Relaxed surfaces of Mn3B2 (P4/mbm)

Miller indices refer to the conventional cell with roughly a = 5.5 Å, c = 2.9 Å. A slab's termination, or an adsorbate's site, needn't be the most stable one. Unless it was free, the lattice is the bulk crystal's, which may come from another functional.

A (201) slab with H added as an adsorbate (40 B, 1 H and 60 Mn atoms, net moment 101 μB), relaxed in RPBE with the first 52 atoms held:
101
Lattice="5.4954 8.1024 0 -5.4954 8.1024 0 0 0 23.3091" pbc="T T F"
B -2.093 4.834 5.969
B -0.654 8.885 5.969
B 4.841 8.885 5.969
B -2.093 12.936 5.969
Mn -1.74 2.65 6.189
Mn 0.006 4.388 6.211
Mn -1.008 6.701 6.189
Mn 4.488 6.701 6.189
Mn -2.753 8.44 6.211
Mn 2.742 8.44 6.211
Mn -1.74 10.752 6.189
Mn 0.006 12.491 6.211
B 2.1 3.91 6.67
B -4.847 7.961 6.67
B 0.648 7.961 6.67
B 2.1 12.012 6.67
Mn 0.897 2.042 6.795
Mn -3.644 6.093 6.795
Mn 1.851 6.093 6.795
Mn 0.897 10.145 6.795
B -0.638 2.961 7.922
B -2.11 7.012 7.922
B 3.385 7.012 7.922
B -0.638 11.063 7.922
Mn -1.791 4.793 8.134
Mn -0.957 8.845 8.134
Mn 4.539 8.845 8.134
Mn -1.791 12.896 8.134
Mn 0.005 6.544 8.363
Mn -2.752 10.595 8.363
Mn 2.743 10.595 8.363
Mn 0.005 14.647 8.363
Mn 0.978 4.241 8.67
Mn -3.725 8.292 8.67
Mn 1.77 8.292 8.67
Mn 0.978 12.343 8.67
B 0.641 2.065 8.867
B -3.389 6.116 8.867
B 2.107 6.116 8.867
B 0.641 10.167 8.867
B -0.638 5.141 9.932
B -2.109 9.192 9.932
B 3.386 9.192 9.932
B -0.638 13.243 9.932
Mn -0.943 2.972 10.094
Mn -1.805 7.023 10.094
Mn 3.691 7.023 10.094
Mn -0.943 11.074 10.094
Mn 0 0.648 10.405
Mn -2.748 4.699 10.405
Mn 2.748 4.699 10.405
Mn 0 8.75 10.405
Mn 0.942 6.428 10.713
Mn -3.69 10.477 10.717
Mn 1.806 10.48 10.721
Mn 0.944 14.528 10.713
B 0.639 4.258 10.872
B -3.386 8.31 10.877
B 2.107 8.31 10.877
B 0.639 12.359 10.879
B -0.642 7.339 11.94
B 4.853 7.332 11.938
B -2.109 11.387 11.945
B -2.102 3.284 11.956
Mn -0.976 5.16 12.132
Mn -1.772 9.213 12.142
Mn 3.723 9.212 12.142
Mn -0.974 13.258 12.139
Mn -0.006 2.851 12.431
Mn -2.742 6.907 12.444
Mn 2.75 6.906 12.443
Mn -0.008 10.963 12.453
Mn 1.786 4.605 12.672
Mn -4.536 8.66 12.675
Mn 0.959 8.67 12.675
Mn 1.807 12.692 12.689
B 0.634 6.443 12.884
B -3.392 10.495 12.898
B 2.111 10.492 12.905
B 0.64 14.541 12.878
Mn 4.6 7.339 14.007
Mn -0.892 7.364 14.009
Mn -1.867 11.415 14.025
B -0.644 1.386 14.088
Mn -1.817 3.313 14.066
B -2.095 5.509 14.135
B 3.394 5.491 14.146
B -0.651 9.542 14.139
Mn 0.956 2.705 14.629
Mn 0.001 5.048 14.579
Mn -3.759 6.747 14.603
Mn 1.739 6.757 14.603
Mn -2.754 9.069 14.597
Mn 2.757 9.051 14.606
Mn -0.002 13.12 14.59
Mn 1.003 10.803 14.658
B 2.074 4.582 14.835
B -4.84 8.598 14.838
B 0.651 8.609 14.84
B 2.088 12.694 14.848
H -0.534 3.538 15.337

A (201) slab with H added as an adsorbate (40 B, 1 H and 60 Mn atoms, net moment 100.3 μB), relaxed in RPBE with the first 52 atoms held:
101
Lattice="5.4954 8.1024 0 -5.4954 8.1024 0 0 0 23.3091" pbc="T T F"
B -2.093 4.834 5.969
B -0.654 8.885 5.969
B 4.841 8.885 5.969
B -2.093 12.936 5.969
Mn -1.74 2.65 6.189
Mn 0.006 4.388 6.211
Mn -1.008 6.701 6.189
Mn 4.488 6.701 6.189
Mn -2.753 8.44 6.211
Mn 2.742 8.44 6.211
Mn -1.74 10.752 6.189
Mn 0.006 12.491 6.211
B 2.1 3.91 6.67
B -4.847 7.961 6.67
B 0.648 7.961 6.67
B 2.1 12.012 6.67
Mn 0.897 2.042 6.795
Mn -3.644 6.093 6.795
Mn 1.851 6.093 6.795
Mn 0.897 10.145 6.795
B -0.638 2.961 7.922
B -2.11 7.012 7.922
B 3.385 7.012 7.922
B -0.638 11.063 7.922
Mn -1.791 4.793 8.134
Mn -0.957 8.845 8.134
Mn 4.539 8.845 8.134
Mn -1.791 12.896 8.134
Mn 0.005 6.544 8.363
Mn -2.752 10.595 8.363
Mn 2.743 10.595 8.363
Mn 0.005 14.647 8.363
Mn 0.978 4.241 8.67
Mn -3.725 8.292 8.67
Mn 1.77 8.292 8.67
Mn 0.978 12.343 8.67
B 0.641 2.065 8.867
B -3.389 6.116 8.867
B 2.107 6.116 8.867
B 0.641 10.167 8.867
B -0.638 5.141 9.932
B -2.109 9.192 9.932
B 3.386 9.192 9.932
B -0.638 13.243 9.932
Mn -0.943 2.972 10.094
Mn -1.805 7.023 10.094
Mn 3.691 7.023 10.094
Mn -0.943 11.074 10.094
Mn 0 0.648 10.405
Mn -2.748 4.699 10.405
Mn 2.748 4.699 10.405
Mn 0 8.75 10.405
Mn 0.943 6.428 10.713
Mn -3.69 10.48 10.714
Mn 1.803 10.478 10.718
Mn 0.94 14.527 10.715
B 0.638 4.257 10.875
B -3.387 8.307 10.875
B 2.109 8.31 10.875
B 0.637 12.357 10.879
B -2.106 3.283 11.944
B -0.642 7.335 11.94
B 4.853 7.333 11.942
B -2.104 11.386 11.957
Mn -0.978 5.157 12.134
Mn -1.769 9.209 12.135
Mn 3.73 9.209 12.139
Mn -0.982 13.258 12.141
Mn -2.744 6.905 12.445
Mn 2.753 6.91 12.444
Mn -0.006 2.862 12.458
Mn -0.013 10.963 12.465
Mn 1.789 4.603 12.671
Mn -4.54 8.659 12.669
Mn 0.961 8.657 12.671
Mn 1.788 12.705 12.674
B 0.637 6.44 12.879
B -3.394 10.489 12.872
B 2.112 10.489 12.885
B 0.637 14.539 12.885
Mn -1.85 3.307 14.013
Mn -0.896 7.354 14.007
Mn 4.605 7.362 14.015
B -2.103 5.49 14.141
B 3.393 5.506 14.131
B -0.645 9.528 14.125
Mn -1.884 11.392 14.062
B -0.629 1.446 14.15
Mn -0.016 5.014 14.579
Mn -3.757 6.739 14.61
Mn 1.731 6.765 14.61
Mn -2.742 9.033 14.557
Mn 2.759 9.069 14.596
Mn 1.014 10.795 14.617
Mn -0.013 13.103 14.596
Mn 1.048 2.694 14.657
B 2.057 4.633 14.817
B -4.819 8.609 14.839
B 0.653 8.623 14.842
B 2.092 12.666 14.842
H -2.818 10.594 15.429

A (201) slab with H added as an adsorbate (40 B, 1 H and 60 Mn atoms, net moment 97 μB), relaxed in RPBE with the first 52 atoms held:
101
Lattice="5.4954 8.1024 0 -5.4954 8.1024 0 0 0 23.3091" pbc="T T F"
B -2.093 4.834 5.969
B -0.654 8.885 5.969
B 4.841 8.885 5.969
B -2.093 12.936 5.969
Mn -1.74 2.65 6.189
Mn 0.006 4.388 6.211
Mn -1.008 6.701 6.189
Mn 4.488 6.701 6.189
Mn -2.753 8.44 6.211
Mn 2.742 8.44 6.211
Mn -1.74 10.752 6.189
Mn 0.006 12.491 6.211
B 2.1 3.91 6.67
B -4.847 7.961 6.67
B 0.648 7.961 6.67
B 2.1 12.012 6.67
Mn 0.897 2.042 6.795
Mn -3.644 6.093 6.795
Mn 1.851 6.093 6.795
Mn 0.897 10.145 6.795
B -0.638 2.961 7.922
B -2.11 7.012 7.922
B 3.385 7.012 7.922
B -0.638 11.063 7.922
Mn -1.791 4.793 8.134
Mn -0.957 8.845 8.134
Mn 4.539 8.845 8.134
Mn -1.791 12.896 8.134
Mn 0.005 6.544 8.363
Mn -2.752 10.595 8.363
Mn 2.743 10.595 8.363
Mn 0.005 14.647 8.363
Mn 0.978 4.241 8.67
Mn -3.725 8.292 8.67
Mn 1.77 8.292 8.67
Mn 0.978 12.343 8.67
B 0.641 2.065 8.867
B -3.389 6.116 8.867
B 2.107 6.116 8.867
B 0.641 10.167 8.867
B -0.638 5.141 9.932
B -2.109 9.192 9.932
B 3.386 9.192 9.932
B -0.638 13.243 9.932
Mn -0.943 2.972 10.094
Mn -1.805 7.023 10.094
Mn 3.691 7.023 10.094
Mn -0.943 11.074 10.094
Mn 0 0.648 10.405
Mn -2.748 4.699 10.405
Mn 2.748 4.699 10.405
Mn 0 8.75 10.405
Mn 0.943 6.428 10.716
Mn -3.69 10.474 10.715
Mn 1.805 10.48 10.715
Mn 0.943 14.534 10.713
B 0.642 4.258 10.88
B -3.389 8.31 10.882
B 2.108 8.309 10.877
B 0.637 12.357 10.877
B -2.104 3.28 11.948
B -0.64 7.332 11.95
B 4.842 7.338 11.937
B -2.103 11.378 11.946
Mn -0.979 5.158 12.135
Mn -1.772 9.19 12.142
Mn 3.722 9.205 12.134
Mn -0.977 13.257 12.134
Mn -2.749 6.885 12.441
Mn 0 2.853 12.455
Mn 2.751 6.903 12.451
Mn -0.009 10.95 12.455
Mn 1.794 4.599 12.684
Mn -4.538 8.654 12.679
Mn 0.957 8.652 12.679
Mn 1.777 12.695 12.671
B 0.606 14.528 12.845
B 0.639 6.431 12.889
B -3.379 10.488 12.877
B 2.113 10.487 12.889
Mn -1.85 3.298 14.022
Mn -0.889 7.342 14.039
Mn 4.613 7.378 14.03
Mn -1.832 11.396 14.003
B 3.4 5.496 14.121
B -0.647 1.446 14.157
B -2.087 5.475 14.159
B -0.652 9.532 14.156
Mn -3.741 6.772 14.543
Mn 1.016 2.678 14.585
Mn 0.002 4.997 14.594
Mn 1.743 6.743 14.604
Mn -2.742 9.058 14.65
Mn 2.751 9.058 14.599
Mn 1.007 10.803 14.611
Mn 0 13.116 14.618
B 0.661 8.615 14.845
B 2.103 12.662 14.844
B 2.103 4.578 14.861
B -4.841 8.637 14.86
H -2.994 11.489 15.475

A (201) slab with N added as an adsorbate (40 B, 60 Mn and 1 N atoms, net moment 100.6 μB), relaxed in RPBE with the first 52 atoms held:
101
Lattice="5.4954 8.1024 0 -5.4954 8.1024 0 0 0 23.3091" pbc="T T F"
B -2.093 4.834 5.969
B -0.654 8.885 5.969
B 4.841 8.885 5.969
B -2.093 12.936 5.969
Mn -1.74 2.65 6.189
Mn 0.006 4.388 6.211
Mn -1.008 6.701 6.189
Mn 4.488 6.701 6.189
Mn -2.753 8.44 6.211
Mn 2.742 8.44 6.211
Mn -1.74 10.752 6.189
Mn 0.006 12.491 6.211
B 2.1 3.91 6.67
B -4.847 7.961 6.67
B 0.648 7.961 6.67
B 2.1 12.012 6.67
Mn 0.897 2.042 6.795
Mn -3.644 6.093 6.795
Mn 1.851 6.093 6.795
Mn 0.897 10.145 6.795
B -0.638 2.961 7.922
B -2.11 7.012 7.922
B 3.385 7.012 7.922
B -0.638 11.063 7.922
Mn -1.791 4.793 8.134
Mn -0.957 8.845 8.134
Mn 4.539 8.845 8.134
Mn -1.791 12.896 8.134
Mn 0.005 6.544 8.363
Mn -2.752 10.595 8.363
Mn 2.743 10.595 8.363
Mn 0.005 14.647 8.363
Mn 0.978 4.241 8.67
Mn -3.725 8.292 8.67
Mn 1.77 8.292 8.67
Mn 0.978 12.343 8.67
B 0.641 2.065 8.867
B -3.389 6.116 8.867
B 2.107 6.116 8.867
B 0.641 10.167 8.867
B -0.638 5.141 9.932
B -2.109 9.192 9.932
B 3.386 9.192 9.932
B -0.638 13.243 9.932
Mn -0.943 2.972 10.094
Mn -1.805 7.023 10.094
Mn 3.691 7.023 10.094
Mn -0.943 11.074 10.094
Mn 0 0.648 10.405
Mn -2.748 4.699 10.405
Mn 2.748 4.699 10.405
Mn 0 8.75 10.405
Mn 0.948 6.426 10.72
Mn -3.691 10.48 10.716
Mn 1.807 10.478 10.717
Mn 0.942 14.529 10.71
B 0.638 4.259 10.878
B -3.387 8.31 10.874
B 2.105 8.311 10.883
B 0.639 12.358 10.874
B -2.11 3.281 11.947
B -0.637 7.33 11.934
B 4.853 7.335 11.937
B -2.106 11.387 11.943
Mn -0.975 5.156 12.135
Mn -1.769 9.209 12.138
Mn 3.72 9.204 12.139
Mn -0.978 13.262 12.131
Mn -2.749 6.906 12.435
Mn -0.006 10.958 12.449
Mn -0.007 2.86 12.452
Mn 2.749 6.916 12.463
Mn 1.791 4.611 12.68
Mn 0.946 8.648 12.684
Mn -4.537 8.659 12.673
Mn 1.788 12.706 12.667
B 0.634 6.443 12.905
B -3.384 10.491 12.887
B 2.106 10.485 12.897
B 0.64 14.541 12.88
Mn -1.86 3.299 14.014
Mn -0.96 7.329 13.988
Mn 4.61 7.366 14.013
Mn -1.852 11.408 14.011
B -2.095 5.482 14.143
B 3.403 5.47 14.126
B -0.651 9.543 14.137
B -0.652 1.446 14.153
Mn 1.011 2.692 14.619
Mn -0.001 4.994 14.595
Mn -3.748 6.755 14.61
Mn -2.741 9.067 14.599
Mn 2.773 9.056 14.572
Mn 1.005 10.853 14.647
Mn -0.003 13.127 14.571
Mn 1.772 6.692 14.662
B 2.099 4.551 14.841
B -4.834 8.624 14.839
B 2.095 12.69 14.845
B 0.542 8.63 14.961
N 1.62 8.191 15.792

A (201) slab (40 B and 60 Mn atoms, net moment 101.5 μB), relaxed in RPBE with the first 52 atoms held:
100
Lattice="5.4954 8.1024 0 -5.4954 8.1024 0 0 0 23.3091" pbc="T T F"
B -2.093 4.834 5.969
B -0.654 8.885 5.969
B 4.841 8.885 5.969
B -2.093 12.936 5.969
Mn -1.74 2.65 6.189
Mn 0.006 4.388 6.211
Mn -1.008 6.701 6.189
Mn 4.488 6.701 6.189
Mn -2.753 8.44 6.211
Mn 2.742 8.44 6.211
Mn -1.74 10.752 6.189
Mn 0.006 12.491 6.211
B 2.1 3.91 6.67
B -4.847 7.961 6.67
B 0.648 7.961 6.67
B 2.1 12.012 6.67
Mn 0.897 2.042 6.795
Mn -3.644 6.093 6.795
Mn 1.851 6.093 6.795
Mn 0.897 10.145 6.795
B -0.638 2.961 7.922
B -2.11 7.012 7.922
B 3.385 7.012 7.922
B -0.638 11.063 7.922
Mn -1.791 4.793 8.134
Mn -0.957 8.845 8.134
Mn 4.539 8.845 8.134
Mn -1.791 12.896 8.134
Mn 0.005 6.544 8.363
Mn -2.752 10.595 8.363
Mn 2.743 10.595 8.363
Mn 0.005 14.647 8.363
Mn 0.978 4.241 8.67
Mn -3.725 8.292 8.67
Mn 1.77 8.292 8.67
Mn 0.978 12.343 8.67
B 0.641 2.065 8.867
B -3.389 6.116 8.867
B 2.107 6.116 8.867
B 0.641 10.167 8.867
B -0.638 5.141 9.932
B -2.109 9.192 9.932
B 3.386 9.192 9.932
B -0.638 13.243 9.932
Mn -0.943 2.972 10.094
Mn -1.805 7.023 10.094
Mn 3.691 7.023 10.094
Mn -0.943 11.074 10.094
Mn 0 0.648 10.405
Mn -2.748 4.699 10.405
Mn 2.748 4.699 10.405
Mn 0 8.75 10.405
Mn 0.942 6.427 10.716
Mn -3.69 10.478 10.715
Mn 1.806 10.477 10.716
Mn 0.942 14.529 10.715
B 0.639 4.257 10.877
B -3.387 8.309 10.876
B 2.109 8.308 10.875
B 0.639 12.359 10.876
B -2.107 3.283 11.944
B -0.639 7.333 11.943
B 4.854 7.334 11.942
B -2.106 11.383 11.941
Mn -0.976 5.158 12.138
Mn -1.769 9.206 12.14
Mn 3.723 9.209 12.14
Mn -0.977 13.259 12.139
Mn -0.005 2.854 12.446
Mn -2.742 6.904 12.444
Mn 2.754 6.908 12.445
Mn -0.005 10.957 12.444
Mn 1.792 4.606 12.677
Mn -4.538 8.655 12.676
Mn 0.959 8.655 12.678
Mn 1.79 12.706 12.677
B 0.641 6.436 12.891
B -3.385 10.488 12.887
B 2.107 10.49 12.89
B 0.638 14.541 12.886
Mn -1.851 3.303 14.017
Mn -0.896 7.354 14.015
Mn 4.598 7.356 14.013
Mn -1.85 11.405 14.012
B -0.648 1.435 14.138
B -2.098 5.489 14.139
B 3.395 5.486 14.133
B -0.648 9.538 14.133
Mn 1.008 2.693 14.621
Mn -0.005 5.003 14.593
Mn -3.754 6.749 14.619
Mn 1.743 6.747 14.643
Mn -2.74 9.061 14.6
Mn 2.753 9.064 14.591
Mn 1.003 10.802 14.634
Mn -0.007 13.117 14.594
B 2.094 4.559 14.841
B -4.84 8.617 14.842
B 0.655 8.618 14.843
B 2.094 12.672 14.843

A (201) slab (20 B and 30 Mn atoms, net moment 64.4 μB), relaxed in r2SCAN:
50
Lattice="5.4678 0 0 0 8.0573 0 0 0 23.257" pbc="T T F"
B 3.387 2.619 7.22
B 4.814 6.648 7.22
Mn 3.707 0.438 7.351
Mn 0.005 2.155 7.44
Mn 4.495 4.467 7.351
Mn 2.728 6.183 7.44
B 2.101 1.709 7.998
Mn 1.839 3.863 8.009
B 0.633 5.738 7.998
Mn 0.895 7.891 8.009
B 4.821 0.752 9.154
B 3.381 4.78 9.154
Mn 3.697 2.587 9.366
Mn 4.505 6.616 9.366
Mn 2.725 0.284 9.608
Mn 0.009 4.313 9.608
Mn 0.962 2.037 9.906
Mn 1.772 6.065 9.906
B 2.101 3.899 10.113
B 0.633 7.927 10.113
B 4.832 2.933 11.164
B 3.37 6.961 11.164
Mn 4.521 0.763 11.33
Mn 3.681 4.792 11.33
Mn 2.734 2.492 11.628
Mn 0 6.52 11.628
Mn 1.787 0.191 11.927
Mn 0.947 4.22 11.927
B 0.636 2.051 12.093
B 2.098 6.079 12.093
B 3.366 1.084 13.144
B 4.835 5.113 13.144
Mn 4.506 2.947 13.35
Mn 3.696 6.975 13.35
Mn 5.459 0.67 13.649
Mn 2.742 4.699 13.649
Mn 1.771 2.396 13.891
Mn 0.963 6.424 13.891
B 2.087 0.203 14.103
B 0.647 4.231 14.103
Mn 3.629 1.121 15.248
Mn 4.573 5.149 15.248
B 3.367 3.274 15.259
B 4.835 7.302 15.259
Mn 5.462 2.829 15.817
Mn 2.739 6.857 15.817
Mn 0.973 0.516 15.906
Mn 1.761 4.545 15.906
B 2.081 2.364 16.037
B 0.653 6.393 16.037

A (201) slab with H added as an adsorbate (40 B, 1 H and 60 Mn atoms, net moment 128.5 μB), relaxed in r2SCAN with the first 52 atoms held:
101
Lattice="5.4678 8.0573 0 -5.4678 8.0573 0 0 0 23.257" pbc="T T F"
B -0.653 6.648 5.97
B -2.081 10.676 5.97
B 3.387 10.676 5.97
B -0.653 14.705 5.97
Mn -0.973 4.467 6.101
Mn -1.761 8.495 6.101
Mn 3.707 8.495 6.101
Mn -0.973 12.524 6.101
Mn 0.005 2.155 6.19
Mn -2.739 6.183 6.19
Mn 2.728 6.183 6.19
Mn 0.005 10.212 6.19
B 0.633 5.738 6.748
B -3.367 9.767 6.748
B 2.101 9.767 6.748
B 0.633 13.795 6.748
Mn 1.839 3.863 6.759
Mn -4.573 7.891 6.759
Mn 0.895 7.891 6.759
Mn 1.839 11.92 6.759
B -2.087 4.78 7.904
B -0.647 8.809 7.904
B 4.821 8.809 7.904
B -2.087 12.838 7.904
Mn -0.963 6.616 8.116
Mn -1.771 10.645 8.116
Mn 3.697 10.645 8.116
Mn -0.963 14.673 8.116
Mn 0.009 4.313 8.358
Mn -2.742 8.341 8.358
Mn 2.725 8.341 8.358
Mn 0.009 12.37 8.358
Mn 0.962 2.037 8.656
Mn -3.696 6.065 8.656
Mn 1.772 6.065 8.656
Mn 0.962 10.094 8.656
B 2.101 3.899 8.863
B -4.835 7.927 8.863
B 0.633 7.927 8.863
B 2.101 11.956 8.863
B -0.636 2.933 9.914
B -2.098 6.961 9.914
B 3.37 6.961 9.914
B -0.636 10.99 9.914
Mn -1.787 4.792 10.08
Mn -0.947 8.82 10.08
Mn 4.521 8.82 10.08
Mn -1.787 12.849 10.08
Mn 0 6.52 10.378
Mn -2.734 10.549 10.378
Mn 2.734 10.549 10.378
Mn 0 14.578 10.378
Mn 0.945 4.22 10.678
Mn -3.676 8.247 10.677
Mn 1.789 8.248 10.681
Mn 0.945 12.276 10.674
B 0.637 2.05 10.839
B -3.369 6.079 10.841
B 2.097 6.078 10.843
B 0.639 10.107 10.845
B -0.632 5.116 11.892
B -2.104 9.14 11.9
B 3.369 9.142 11.909
B -0.632 13.166 11.89
Mn -0.962 2.949 12.093
Mn -1.777 6.977 12.107
Mn 3.693 6.974 12.098
Mn -0.963 11 12.099
Mn -0.009 0.659 12.38
Mn -2.725 4.696 12.391
Mn 2.74 4.698 12.4
Mn -0.01 8.731 12.401
Mn 0.963 6.43 12.641
Mn 1.782 10.446 12.649
Mn -3.7 10.454 12.637
Mn 0.971 14.478 12.643
B 0.649 12.283 12.846
B 0.641 4.235 12.859
B -3.391 8.264 12.866
B 2.094 8.264 12.861
B -2.099 3.289 14.006
Mn -0.895 5.16 13.988
B -0.632 7.311 14.009
B 4.829 7.261 13.962
Mn -1.859 9.185 14.016
Mn 3.662 9.18 14.033
B -2.107 11.334 14.015
Mn -0.891 13.194 13.987
Mn -0.008 2.861 14.533
Mn -2.732 6.857 14.586
Mn 2.743 6.853 14.565
Mn -0.004 10.883 14.561
Mn 1.763 12.6 14.649
Mn 1.75 4.551 14.66
Mn -4.56 8.588 14.682
Mn 0.986 8.576 14.66
B 0.646 6.398 14.787
B -3.413 10.44 14.787
B 2.083 10.431 14.788
B 0.648 14.438 14.778
H -0.582 1.394 15.337

A (201) slab with H added as an adsorbate (40 B, 1 H and 60 Mn atoms, net moment 128.1 μB), relaxed in r2SCAN with the first 52 atoms held:
101
Lattice="5.4678 8.0573 0 -5.4678 8.0573 0 0 0 23.257" pbc="T T F"
B -0.653 6.648 5.97
B -2.081 10.676 5.97
B 3.387 10.676 5.97
B -0.653 14.705 5.97
Mn -0.973 4.467 6.101
Mn -1.761 8.495 6.101
Mn 3.707 8.495 6.101
Mn -0.973 12.524 6.101
Mn 0.005 2.155 6.19
Mn -2.739 6.183 6.19
Mn 2.728 6.183 6.19
Mn 0.005 10.212 6.19
B 0.633 5.738 6.748
B -3.367 9.767 6.748
B 2.101 9.767 6.748
B 0.633 13.795 6.748
Mn 1.839 3.863 6.759
Mn -4.573 7.891 6.759
Mn 0.895 7.891 6.759
Mn 1.839 11.92 6.759
B -2.087 4.78 7.904
B -0.647 8.809 7.904
B 4.821 8.809 7.904
B -2.087 12.838 7.904
Mn -0.963 6.616 8.116
Mn -1.771 10.645 8.116
Mn 3.697 10.645 8.116
Mn -0.963 14.673 8.116
Mn 0.009 4.313 8.358
Mn -2.742 8.341 8.358
Mn 2.725 8.341 8.358
Mn 0.009 12.37 8.358
Mn 0.962 2.037 8.656
Mn -3.696 6.065 8.656
Mn 1.772 6.065 8.656
Mn 0.962 10.094 8.656
B 2.101 3.899 8.863
B -4.835 7.927 8.863
B 0.633 7.927 8.863
B 2.101 11.956 8.863
B -0.636 2.933 9.914
B -2.098 6.961 9.914
B 3.37 6.961 9.914
B -0.636 10.99 9.914
Mn -1.787 4.792 10.08
Mn -0.947 8.82 10.08
Mn 4.521 8.82 10.08
Mn -1.787 12.849 10.08
Mn 0 6.52 10.378
Mn -2.734 10.549 10.378
Mn 2.734 10.549 10.378
Mn 0 14.578 10.378
Mn 0.946 4.219 10.675
Mn -3.679 8.25 10.682
Mn 1.786 8.251 10.672
Mn 0.949 12.276 10.678
B 0.634 2.048 10.846
B -3.369 6.08 10.843
B 2.098 6.079 10.84
B 0.635 10.108 10.844
B -0.634 5.113 11.896
B -2.101 9.14 11.9
B 3.372 9.144 11.908
B -0.633 13.168 11.892
Mn -0.965 2.95 12.099
Mn -1.769 6.978 12.104
Mn 3.698 6.978 12.094
Mn -0.968 11.004 12.095
Mn -0.018 0.672 12.413
Mn -2.724 4.703 12.4
Mn 2.742 4.7 12.399
Mn -0.003 8.732 12.416
Mn 0.959 6.418 12.63
Mn -3.699 10.453 12.641
Mn 1.778 10.453 12.636
Mn 0.962 14.477 12.638
B 2.084 8.256 12.829
B 0.645 12.288 12.848
B 0.646 4.231 12.854
B -3.386 8.257 12.856
B -2.095 3.285 14.014
Mn -0.896 5.154 14.001
B -0.605 7.323 14.046
B 4.831 7.285 14.007
Mn -1.852 9.175 14.012
B -2.108 11.327 14.005
Mn -0.898 13.196 13.99
Mn 3.594 9.156 14.053
Mn 2.744 6.817 14.506
Mn -0.009 2.822 14.554
Mn -2.727 6.852 14.56
Mn -0.012 10.874 14.553
Mn 1.755 12.612 14.641
Mn 1.766 4.535 14.652
Mn -4.5 8.566 14.668
Mn 1.059 8.562 14.669
B 0.679 6.382 14.781
B -3.392 10.417 14.79
B 2.05 10.484 14.76
B 0.645 14.44 14.785
H 2.698 8.314 15.413

A (201) slab with N added as an adsorbate (40 B, 60 Mn and 1 N atoms, net moment 128.1 μB), relaxed in r2SCAN with the first 52 atoms held:
101
Lattice="5.4678 8.0573 0 -5.4678 8.0573 0 0 0 23.257" pbc="T T F"
B -0.653 6.648 5.97
B -2.081 10.676 5.97
B 3.387 10.676 5.97
B -0.653 14.705 5.97
Mn -0.973 4.467 6.101
Mn -1.761 8.495 6.101
Mn 3.707 8.495 6.101
Mn -0.973 12.524 6.101
Mn 0.005 2.155 6.19
Mn -2.739 6.183 6.19
Mn 2.728 6.183 6.19
Mn 0.005 10.212 6.19
B 0.633 5.738 6.748
B -3.367 9.767 6.748
B 2.101 9.767 6.748
B 0.633 13.795 6.748
Mn 1.839 3.863 6.759
Mn -4.573 7.891 6.759
Mn 0.895 7.891 6.759
Mn 1.839 11.92 6.759
B -2.087 4.78 7.904
B -0.647 8.809 7.904
B 4.821 8.809 7.904
B -2.087 12.838 7.904
Mn -0.963 6.616 8.116
Mn -1.771 10.645 8.116
Mn 3.697 10.645 8.116
Mn -0.963 14.673 8.116
Mn 0.009 4.313 8.358
Mn -2.742 8.341 8.358
Mn 2.725 8.341 8.358
Mn 0.009 12.37 8.358
Mn 0.962 2.037 8.656
Mn -3.696 6.065 8.656
Mn 1.772 6.065 8.656
Mn 0.962 10.094 8.656
B 2.101 3.899 8.863
B -4.835 7.927 8.863
B 0.633 7.927 8.863
B 2.101 11.956 8.863
B -0.636 2.933 9.914
B -2.098 6.961 9.914
B 3.37 6.961 9.914
B -0.636 10.99 9.914
Mn -1.787 4.792 10.08
Mn -0.947 8.82 10.08
Mn 4.521 8.82 10.08
Mn -1.787 12.849 10.08
Mn 0 6.52 10.378
Mn -2.734 10.549 10.378
Mn 2.734 10.549 10.378
Mn 0 14.578 10.378
Mn 0.946 4.218 10.676
Mn 1.795 8.248 10.674
Mn -3.682 8.251 10.682
Mn 0.945 12.278 10.679
B 0.638 2.054 10.849
B -3.371 6.078 10.844
B 2.099 6.075 10.843
B 0.636 10.108 10.841
B -0.634 5.111 11.89
B -2.099 9.139 11.886
B 3.37 9.139 11.894
B -0.634 13.172 11.899
Mn -0.975 2.953 12.1
Mn -1.773 6.971 12.091
Mn 3.693 6.973 12.1
Mn -0.962 11.005 12.107
Mn -0.005 0.668 12.41
Mn -2.728 4.703 12.405
Mn 2.74 4.695 12.408
Mn 0 8.718 12.381
Mn 0.966 6.423 12.636
Mn -3.679 10.449 12.636
Mn 1.773 10.456 12.634
Mn 0.967 14.487 12.649
B 0.642 4.221 12.849
B -3.368 8.268 12.864
B 2.085 8.26 12.851
B 0.647 12.291 12.854
B -2.097 3.277 14.028
Mn -0.897 5.146 13.986
B -0.633 7.29 14.002
B 4.837 7.296 14.017
Mn -1.772 9.142 13.961
Mn 3.622 9.172 14
B -2.102 11.322 14.048
Mn -0.896 13.205 14.007
Mn -0.032 2.816 14.528
Mn -2.727 6.853 14.568
Mn 2.737 6.858 14.575
Mn -0.003 10.89 14.562
Mn 1.72 4.575 14.662
Mn -4.505 8.522 14.654
Mn 0.959 8.581 14.656
Mn 1.762 12.597 14.656
B 0.65 6.4 14.784
B 2.075 10.424 14.785
B 0.653 14.45 14.794
B -3.265 10.394 14.901
N 1.122 2 15.741
